Relaxed crystal structures

MgSb4Te7 (P-3m1), relaxed in r2SCAN+rVV10:
{"group": "P-3m1", "cell": {"a": 4.283, "c": 24.042}, "sites": [["Mg", "1a", 0, 0, 0], ["Sb", "2d", "1/3", "2/3", 0.1529], ["Sb", "2d", "1/3", "2/3", 0.4178], ["Te", "1b", 0, 0, 0.5], ["Te", "2c", 0, 0, 0.2222], ["Te", "2d", "1/3", "2/3", 0.6527], ["Te", "2d", "1/3", "2/3", 0.9318]]}

GeTe2 (P21/c), relaxed in r2SCAN+rVV10:
{"group": "P2_1/c", "cell": {"a": 7.216, "b": 8.361, "c": 6.956, "beta": 108.44}, "sites": [["Ge", "4e", 0.1384, 0.139, 0.1593], ["Te", "4e", 0.2752, 0.1009, 0.5495], ["Te", "4e", 0.2402, 0.624, 0.5175]]}

GeTe2 (P21/c), relaxed in rev-vdW-DF2:
{"group": "P2_1/c", "cell": {"a": 7.154, "b": 8.133, "c": 7.001, "beta": 110.77}, "sites": [["Ge", "4e", 0.1445, 0.1394, 0.1808], ["Te", "4e", 0.2798, 0.0796, 0.5806], ["Te", "4e", 0.2511, 0.6285, 0.527]]}

MgTeO4 (P2/c), relaxed in r2SCAN+rVV10:
{"group": "P2/c", "cell": {"a": 4.671, "b": 5.58, "c": 5.024, "beta": 92.93}, "sites": [["Mg", "2e", 0, 0.1534, 0.25], ["Te", "2f", 0.5, 0.667, 0.25], ["O", "4g", 0.24, 0.1217, 0.5942], ["O", "4g", 0.2806, 0.3952, 0.0671]]}

MgTeO4 (P21/c), relaxed in r2SCAN+rVV10:
{"group": "P2_1/c", "cell": {"a": 6.158, "b": 4.655, "c": 5.55, "beta": 123.55}, "sites": [["Te", "2a", 0, 0, 0], ["Mg", "2b", 0.5, 0, 0], ["O", "4e", 0.1472, 0.2791, 0.3194], ["O", "4e", 0.6785, 0.3196, 0.3125]]}
